Relaxed structures: P63/mmc La(0001) on I4/mcm Mo5Si3(110)

8 cells of La(0001) on 3 of Mo5Si3(110), with [1-540] along [1-13]; the film is strained by +4.9% and −2.2% in the plane and −1.4% along its normal. The learned potential PET-MAD placed the film on the substrate, for up to three pairs of terminations. DFT then relaxed up to 6 Å on each side of the interface, with the rest of the substrate held and the rest of the film rigid, and the same atoms of each slab alone.

The interface (La32Mo60Si36), relaxed in r2SCAN+rVV10:
128
Lattice="7.338 6.8119 0 -7.338 6.8119 0 0 0 38.4" pbc="T T F"
Si -3.673 6.812 7.396
Si 1.219 6.812 7.396
Si 6.111 6.812 7.396
Si 0.01 3.402 8.283
Mo -2.47 4.764 8.348
Mo 2.422 4.764 8.348
Mo -4.865 8.863 8.345
Mo 0.027 8.863 8.345
Mo 4.919 8.863 8.345
Si -2.437 10.214 8.283
Si 2.455 10.214 8.283
Mo -0.024 11.575 8.348
Mo 0.1 1.019 9.26
Mo -4.989 5.789 9.265
Mo -0.097 5.789 9.265
Mo 4.795 5.789 9.265
Mo -2.346 7.831 9.26
Mo 2.546 7.831 9.26
Mo -1.212 3.398 10.648
Mo -3.659 10.21 10.648
Mo 1.234 10.21 10.648
Mo -3.679 3.414 10.652
Mo 1.213 3.414 10.652
Si -2.475 5.704 10.657
Si 2.417 5.704 10.657
Si -4.863 7.923 10.657
Si 0.028 7.923 10.657
Si 4.92 7.923 10.657
Mo -1.233 10.226 10.652
Si -0.029 12.516 10.657
Mo -0.001 1.002 11.998
Mo -4.891 5.812 11.998
Mo 0.001 5.812 11.998
Mo 4.893 5.812 11.998
Mo -2.447 7.814 11.998
Mo 2.445 7.814 11.998
Si 0 3.406 12.914
Si -2.446 10.218 12.914
Si 2.446 10.218 12.914
Mo -2.446 4.764 13.039
Mo 2.446 4.764 13.039
Mo -4.892 8.86 13.039
Mo 0 8.86 13.039
Mo 4.892 8.86 13.039
Mo 0 11.576 13.039
Si -6.115 6.812 14.041
Si -3.669 6.812 14.041
Si -1.223 6.812 14.041
Si 1.223 6.812 14.041
Si 3.669 6.812 14.041
Si 6.115 6.812 14.041
Mo 0 2.048 15.043
Mo -4.892 4.764 15.043
Mo 0 4.764 15.043
Mo 4.892 4.764 15.043
Mo -2.446 8.86 15.043
Mo 2.446 8.86 15.043
Si -2.442 3.404 15.171
Si 2.441 3.403 15.163
Si 0.004 10.222 15.163
Mo -2.447 5.804 16.092
Mo 2.446 5.808 16.084
Mo -4.9 7.803 16.086
Mo 0.002 7.812 16.084
Mo 4.896 7.819 16.099
Mo 0.008 12.636 16.089
Mo 1.24 3.393 17.449
Mo 3.654 3.424 17.437
Si -4.879 5.669 17.442
Si -0.005 5.695 17.423
Si 4.915 5.717 17.411
Si -2.474 7.919 17.411
Si 2.461 7.911 17.418
Mo -1.201 10.209 17.441
Mo 1.21 10.225 17.449
Si -0.019 1.136 17.454
Mo -1.235 3.422 17.464
Mo 3.688 10.195 17.46
Mo -2.496 5.806 18.822
Mo 2.384 5.764 18.8
Mo -4.879 7.804 18.759
Mo 0.054 7.863 18.76
Mo -0.005 12.616 18.767
Mo 4.942 7.816 18.863
Mo 0.036 4.71 19.741
Mo 4.791 4.715 19.678
Mo -2.339 8.93 19.685
Mo 2.47 8.943 19.706
Mo 0.005 2.084 19.824
Si 2.455 3.313 19.823
Si -2.425 3.414 19.838
Mo -4.871 4.739 19.809
Si 0.023 10.272 19.849
Si -1.201 6.822 20.687
Si 3.587 6.79 20.749
Si -6.115 6.81 20.768
La -1.188 12.375 22.034
La -3.652 7.936 22.069
La 0.662 8.352 22.203
La 2.103 4.904 22.352
La -1.685 4.712 22.546
La 4.363 8.838 22.564
La 1.945 11.637 23.02
La 0.599 1.83 23.116
La -2.319 10.159 25.159
La 3.23 6.711 25.349
La -0.59 6.786 25.339
La -2.391 3.396 25.545
La -4.136 6.733 25.61
La 6.75 6.692 25.635
La 1.49 3.489 25.745
La 1.226 9.913 25.722
La -1.07 1.81 28.52
La -2.904 5.216 28.52
La 0.765 5.216 28.52
La 4.434 5.216 28.52
La -4.739 8.622 28.52
La -1.07 8.622 28.52
La 2.599 8.622 28.52
La 0.765 12.028 28.52
La -2.916 3.033 31.265
La 0.753 3.033 31.265
La -4.751 6.439 31.265
La -1.082 6.439 31.265
La 2.587 6.439 31.265
La 6.256 6.439 31.265
La -2.916 9.845 31.265
La 0.753 9.845 31.265

The strained slab of P63/mmc La(0001) alone (La32), relaxed in r2SCAN+rVV10:
32
Lattice="7.338 6.8119 0 -7.338 6.8119 0 0 0 21.6" pbc="T T F"
La -0.534 2.282 6.41
La -6.029 5.718 6.411
La -2.381 5.71 6.419
La 1.321 5.711 6.401
La 4.956 5.712 6.397
La -4.199 9.084 6.404
La -0.532 9.09 6.411
La 3.146 9.089 6.399
La -2.36 10.397 9.149
La -2.364 3.591 9.155
La 1.314 3.593 9.156
La -4.198 7.003 9.186
La -0.522 7.005 9.156
La 3.141 7.01 9.167
La 6.81 7.008 9.158
La 1.306 10.4 9.153
La -0.521 1.967 12.317
La -2.356 5.373 12.317
La 1.314 5.373 12.317
La 4.982 5.373 12.317
La -4.19 8.779 12.317
La -0.521 8.779 12.317
La 3.148 8.779 12.317
La 1.313 12.185 12.317
La -2.367 3.19 15.062
La 1.302 3.19 15.062
La -4.202 6.596 15.062
La -0.533 6.596 15.062
La 3.136 6.596 15.062
La 6.805 6.596 15.062
La -2.367 10.002 15.062
La 1.302 10.002 15.062

The interface (La32Mo60Si36), relaxed in r2SCAN+rVV10:
128
Lattice="7.338 6.8119 0 -7.338 6.8119 0 0 0 38.4" pbc="T T F"
Si 0.003 3.407 7.626
Si -2.443 10.219 7.626
Si 2.449 10.219 7.626
Mo -2.442 4.646 7.833
Mo 2.45 4.646 7.833
Mo -4.891 8.995 7.832
Mo 0.001 8.995 7.832
Mo 4.893 8.995 7.832
Mo 0.004 11.458 7.833
Mo 0.003 1.058 8.69
Mo -4.889 5.76 8.691
Mo 0.003 5.76 8.691
Mo 4.895 5.76 8.691
Mo -2.443 7.87 8.69
Mo 2.449 7.87 8.69
Mo -1.21 3.406 10.038
Mo 1.21 3.409 10.038
Si -2.446 5.714 10.044
Si 2.446 5.714 10.044
Si -4.895 7.914 10.043
Si -0.003 7.914 10.043
Si 4.889 7.914 10.043
Mo -3.656 10.218 10.038
Mo -1.236 10.221 10.038
Mo 1.236 10.218 10.038
Mo 3.656 10.221 10.038
Si 0 12.526 10.044
Mo 0.001 1.009 11.377
Mo -4.89 5.806 11.376
Mo 0.002 5.806 11.376
Mo 4.894 5.806 11.376
Mo -2.445 7.821 11.377
Mo 2.447 7.821 11.377
Si -0.001 3.407 12.329
Si -2.447 10.219 12.329
Si 2.445 10.219 12.329
Mo -2.444 4.763 12.42
Mo 2.448 4.763 12.42
Mo -4.891 8.863 12.419
Mo 0.001 8.863 12.419
Mo 4.893 8.863 12.419
Mo 0.002 11.575 12.42
Si -6.115 6.812 13.426
Si -3.669 6.812 13.426
Si -1.223 6.812 13.426
Si 1.223 6.812 13.426
Si 3.669 6.812 13.426
Si 6.115 6.812 13.426
Mo 0 2.048 14.428
Mo -4.892 4.764 14.428
Mo 0 4.764 14.428
Mo 4.892 4.764 14.428
Mo -2.446 8.86 14.428
Mo 2.446 8.86 14.428
Si -2.446 3.406 14.553
Si 2.446 3.406 14.553
Si 0 10.218 14.553
Mo -2.443 5.816 15.471
Mo 2.443 5.814 15.47
Mo -4.892 7.798 15.473
Mo 0.002 7.801 15.467
Mo 4.891 7.798 15.475
Mo -0.001 12.634 15.475
Si -0.009 1.13 16.834
Mo -3.652 3.403 16.838
Mo -1.238 3.402 16.841
Mo 1.236 3.401 16.843
Mo 3.651 3.405 16.838
Si -4.885 5.674 16.833
Si 0.003 5.684 16.806
Si 4.89 5.68 16.828
Si -2.447 7.933 16.807
Si 2.446 7.926 16.801
Mo -1.212 10.218 16.818
Mo 1.211 10.218 16.821
Mo -2.423 5.781 18.175
Mo 2.433 5.759 18.175
Mo -4.894 7.827 18.167
Mo 0.007 7.848 18.153
Mo 4.875 7.831 18.184
Mo -0.002 12.608 18.183
Mo -2.464 8.915 19.14
Mo 2.445 8.883 19.131
Mo 0 2.123 19.209
Si -2.44 3.401 19.212
Si 2.446 3.356 19.233
Mo -4.897 4.67 19.206
Mo 0.006 4.741 19.17
Mo 4.913 4.681 19.196
Si -0.001 10.255 19.161
Si -3.665 6.7 20.195
Si 3.672 6.671 20.206
Si -6.11 6.806 20.238
Si 1.219 6.853 20.185
Si 6.108 6.896 20.227
Si -1.227 6.979 20.209
La -1.757 4.8 21.943
La 2.121 4.762 21.938
La 4.079 8.892 21.947
La 0.239 9.008 21.859
La -3.3 8.625 22.319
La 0.243 1.637 22.539
La -5.152 5.341 22.642
La 5.562 5.333 22.608
La -1.209 7.067 25.171
La 2.399 7.136 25.19
La -2.998 3.696 25.306
La 0.577 10.451 25.312
La 0.569 3.788 25.389
La 6.013 7.149 25.43
La -4.895 7.256 25.374
La -3.1 10.557 25.362
La 0.682 1.544 28.272
La -4.821 4.95 28.272
La -1.152 4.95 28.272
La 2.517 4.95 28.272
La -2.987 8.356 28.272
La 0.682 8.356 28.272
La 4.351 8.356 28.272
La -1.152 11.762 28.272
La -1.164 2.767 31.016
La 2.505 2.767 31.016
La -2.998 6.173 31.016
La 0.671 6.173 31.016
La 4.339 6.173 31.016
La -1.164 9.579 31.016
La 2.505 9.579 31.016
La 0.67 12.985 31.016
